Relaxed structures: P63/mmc BaAgP(10-10) on F-43m ScNiSb(110)

2 cells of BaAgP(10-10) on 3 of ScNiSb(110), with [1-210] along [1-10]; the film is strained by +2.6% and −4.3% in the plane and +0.7% along its normal. The learned potential PET-MAD placed the film on the substrate, for up to three pairs of terminations. DFT then relaxed up to 6 Å on each side of the interface, with the rest of the substrate held and the rest of the film rigid, and the same atoms of each slab alone.

The interface (24 Ag, 24 Ba, 33 Ni, 24 P, 33 Sb and 33 Sc atoms), relaxed in r2SCAN+rVV10:
171
Lattice="4.2891 0 0 0 18.1972 0 0 0 60.48" pbc="T T F"
Sb 0 3.015 6.886
Sb 0 9.081 6.886
Sb 0 15.146 6.886
Sc 0.001 6.031 7.088
Sc 0.001 12.096 7.088
Sc 0.001 18.162 7.088
Ni 2.144 4.454 7.188
Ni 2.144 10.52 7.188
Ni 2.144 16.586 7.188
Sc 2.147 3.027 9.138
Sc 2.147 9.093 9.138
Sc 2.147 15.159 9.138
Sb 2.144 0.01 9.168
Ni 0 1.508 9.183
Sb 2.144 6.076 9.168
Ni 0 7.574 9.183
Sb 2.144 12.141 9.168
Ni 0 13.64 9.183
Sc 0.002 0.001 11.303
Sb 4.288 3.034 11.301
Ni 2.144 4.547 11.303
Sc 0.002 6.067 11.303
Sb 4.288 9.1 11.301
Ni 2.144 10.612 11.303
Sc 0.002 12.132 11.303
Sb 4.288 15.165 11.301
Ni 2.144 16.678 11.303
Sb 2.145 0 13.429
Ni 0 1.516 13.429
Sc 2.145 3.033 13.429
Sb 2.145 6.066 13.429
Ni 0 7.582 13.429
Sc 2.145 9.099 13.429
Sb 2.145 12.132 13.429
Ni 0 13.648 13.429
Sc 2.145 15.164 13.429
Sc 0 0 15.574
Sb 0 3.033 15.574
Ni 2.145 4.549 15.574
Sc 0 6.066 15.574
Sb 0 9.099 15.574
Ni 2.145 10.615 15.574
Sc 0 12.132 15.574
Sb 0 15.164 15.574
Ni 2.145 16.681 15.574
Sb 2.145 0 17.718
Ni 0 1.516 17.718
Sc 2.145 3.033 17.718
Sb 2.145 6.066 17.718
Ni 0 7.582 17.718
Sc 2.145 9.099 17.718
Sb 2.145 12.132 17.718
Ni 0 13.648 17.718
Sc 2.145 15.164 17.718
Sc 0 0 19.863
Sb 0 3.033 19.863
Ni 2.145 4.549 19.863
Sc 0 6.066 19.863
Sb 0 9.099 19.863
Ni 2.145 10.615 19.863
Sc 0 12.132 19.863
Sb 0 15.164 19.863
Ni 2.145 16.681 19.863
Sb 2.145 0 22.007
Ni 0 1.516 22.007
Sc 2.145 3.033 22.007
Sb 2.145 6.066 22.007
Ni 0 7.582 22.007
Sc 2.145 9.099 22.007
Sb 2.145 12.132 22.007
Ni 0 13.648 22.007
Sc 2.145 15.164 22.007
Ni 2.141 4.553 24.146
Sc 4.287 6.06 24.149
Sb 0.003 9.105 24.117
Ni 2.15 10.614 24.129
Sc 0.007 12.13 24.148
Sb 0.006 15.161 24.143
Ni 2.146 16.688 24.138
Sb 4.284 3.034 24.158
Sc 4.286 18.193 24.16
Sc 2.15 9.079 26.211
Sb 2.134 0.005 26.301
Ni 4.276 1.491 26.281
Sc 2.13 3.019 26.314
Sb 2.141 6.077 26.287
Ni 0 7.581 26.29
Sb 2.161 12.134 26.288
Ni 0.019 13.609 26.265
Sc 2.163 15.137 26.281
Sb 0.011 9.346 28.222
Ni 2.179 16.566 28.228
Ni 2.125 4.511 28.297
Sc 4.282 5.981 28.398
Ni 2.16 10.671 28.369
Sb 4.259 3.027 28.531
Sc 0.023 12.215 28.467
Sb 0.029 15.092 28.489
Sc 4.255 18.089 28.456
Ag 2.149 7.881 29.401
P 0.007 7.399 30.648
Ag 1.797 17.035 30.683
P 3.948 17.893 31.021
Ba 1.972 2.001 31.28
Ba 2.193 10.133 31.724
Ba 2.331 14.188 31.661
Ba 2.156 5.472 31.916
P 0.074 12.18 33.063
P 4.251 3.439 33.228
Ag 0.028 7.771 33.178
Ag 0.152 16.91 33.198
P 2.173 7.766 34.432
Ag 2.126 3.184 34.487
Ag 2.204 12.244 34.458
P 2.233 16.603 34.487
Ba 0.033 0.887 35.747
Ba 0.032 5.435 35.747
Ba 0.033 9.986 35.747
Ba 0.032 14.534 35.747
P 2.178 3.161 37.03
Ag 2.177 7.711 37.045
P 2.178 12.26 37.03
Ag 2.177 16.809 37.045
Ag 0.033 3.162 38.361
P 0.033 7.711 38.374
Ag 0.033 12.26 38.361
P 0.033 16.809 38.374
Ba 2.177 0.887 39.658
Ba 2.177 5.435 39.658
Ba 2.177 9.986 39.658
Ba 2.177 14.534 39.658
P 0.033 3.161 40.942
P 0.033 12.26 40.942
Ag 0.032 7.711 40.956
Ag 0.032 16.809 40.956
Ag 2.177 3.162 42.272
P 2.178 7.711 42.286
Ag 2.177 12.26 42.272
P 2.178 16.809 42.286
Ba 0.033 0.887 43.569
Ba 0.032 5.435 43.57
Ba 0.033 9.986 43.569
Ba 0.032 14.534 43.57
P 2.178 3.161 44.853
Ag 2.177 7.711 44.867
P 2.178 12.26 44.853
Ag 2.177 16.809 44.867
Ag 0.033 3.162 46.184
P 0.033 7.711 46.197
Ag 0.033 12.26 46.184
P 0.033 16.809 46.197
Ba 2.177 0.887 47.481
Ba 2.177 5.435 47.481
Ba 2.177 9.986 47.481
Ba 2.177 14.534 47.481
P 0.034 3.167 48.783
Ag 0.037 7.709 48.768
P 0.034 12.265 48.783
Ag 0.037 16.808 48.768
Ag 2.179 3.159 50.073
Ag 2.179 12.258 50.073
P 2.179 7.714 50.166
P 2.179 16.812 50.166
Ba 0.037 0.848 51.369
Ba 0.032 5.476 51.367
Ba 0.037 9.946 51.369
Ba 0.032 14.574 51.367
P 2.179 3.158 52.62
P 2.179 12.257 52.62
Ag 0.037 3.162 53.68
Ag 0.037 12.26 53.68

The strained slab of P63/mmc BaAgP(10-10) alone (24 Ag, 24 Ba and 24 P atoms), relaxed in r2SCAN+rVV10:
72
Lattice="4.2891 0 0 0 18.1972 0 0 0 38.4" pbc="T T F"
Ag 2.203 7.711 7.155
Ag 2.203 16.809 7.155
P 0.058 7.712 8.188
P 0.058 16.811 8.187
Ba 2.202 0.925 9.435
Ba 2.202 5.399 9.434
Ba 2.202 10.024 9.435
Ba 2.202 14.498 9.434
P 0.058 3.163 10.669
Ag 0.058 7.71 10.731
P 0.058 12.262 10.669
Ag 0.058 16.809 10.731
Ag 2.203 3.162 12.041
P 2.202 7.713 12.036
Ag 2.203 12.26 12.041
P 2.202 16.811 12.036
Ba 0.057 0.888 13.331
Ba 0.057 5.436 13.332
Ba 0.057 9.986 13.331
Ba 0.057 14.535 13.332
P 2.202 3.162 14.615
Ag 2.201 7.711 14.63
P 2.202 12.261 14.615
Ag 2.201 16.81 14.63
Ag 0.057 3.162 15.946
Ag 0.057 12.261 15.946
P 0.057 7.712 15.959
P 0.057 16.81 15.959
Ba 2.202 0.888 17.243
Ba 2.201 5.436 17.243
Ba 2.202 9.986 17.243
Ba 2.201 14.535 17.243
P 0.057 3.162 18.526
Ag 0.057 7.711 18.541
P 0.057 12.261 18.526
Ag 0.057 16.81 18.541
Ag 2.201 3.162 19.857
P 2.202 7.712 19.87
Ag 2.201 12.261 19.857
P 2.202 16.81 19.87
Ba 0.057 0.888 21.154
Ba 0.057 5.436 21.154
Ba 0.057 9.986 21.154
Ba 0.057 14.535 21.154
P 2.202 3.162 22.438
P 2.202 12.261 22.438
Ag 2.201 7.711 22.452
Ag 2.201 16.81 22.452
Ag 0.057 3.162 23.768
P 0.057 7.712 23.782
Ag 0.057 12.261 23.768
P 0.057 16.81 23.782
Ba 2.202 0.888 25.066
Ba 2.201 5.436 25.066
Ba 2.202 9.986 25.066
Ba 2.201 14.535 25.066
P 0.058 3.167 26.368
Ag 0.061 7.71 26.353
P 0.058 12.266 26.368
Ag 0.061 16.809 26.353
Ag 2.203 3.16 27.657
Ag 2.203 12.259 27.657
P 2.203 7.714 27.75
P 2.203 16.813 27.75
Ba 0.061 0.848 28.954
Ba 0.057 5.476 28.952
Ba 0.061 9.947 28.954
Ba 0.057 14.575 28.952
P 2.203 3.159 30.205
P 2.203 12.257 30.205
Ag 0.062 3.162 31.265
Ag 0.062 12.261 31.265
